Relaxed surfaces of BiLiO4H2 (C2/c)

Miller indices refer to the conventional cell with roughly a = 10.3 Å, b = 6.3 Å, c = 5.5 Å, beta = 110.9°. A slab's termination, or an adsorbate's site, needn't be the most stable one. Unless it was free, the lattice is the bulk crystal's, which may come from another functional.

A (100) slab (6 Bi, 12 H, 6 Li and 24 O atoms), relaxed in r2SCAN+rVV10:
48
Lattice="5.5204 0 0 0 6.3442 0 0 0 28.1128" pbc="T T F"
H 3.219 2.161 7.24
H 0.459 4.183 7.24
O 0.427 0.73 8.201
O 3.254 2.375 8.179
O 0.494 3.969 8.179
O 3.187 5.615 8.201
Li 1.379 2.42 9.248
Li 4.139 3.924 9.248
Bi 4.166 0.803 9.287
Bi 1.406 5.541 9.287
O 5.026 2.41 10.312
O 2.266 3.935 10.312
O 2.371 0.761 10.382
O 5.132 5.583 10.382
H 4.843 2.379 11.285
H 2.082 3.965 11.285
H 2.066 0.832 12.025
H 4.826 5.512 12.025
O 1.872 0.785 12.996
O 4.574 2.437 12.964
O 1.814 3.907 12.964
O 4.633 5.559 12.996
Li 0.018 0.742 14.056
Bi 2.778 2.342 14.056
Bi 0.018 4.002 14.056
Li 2.778 5.602 14.056
O 3.684 0.785 15.116
O 0.982 2.437 15.149
O 3.742 3.907 15.149
O 0.924 5.559 15.116
H 3.49 0.832 16.088
H 0.73 5.512 16.088
H 0.714 2.379 16.827
H 3.474 3.965 16.827
O 3.185 0.761 17.731
O 0.425 5.583 17.731
O 0.53 2.41 17.801
O 3.291 3.935 17.801
Bi 1.39 0.803 18.826
Bi 4.151 5.541 18.826
Li 4.177 2.42 18.865
Li 1.417 3.924 18.865
O 5.129 0.73 19.912
O 2.302 2.375 19.934
O 5.062 3.969 19.934
O 2.369 5.615 19.912
H 2.337 2.161 20.872
H 5.097 4.183 20.872
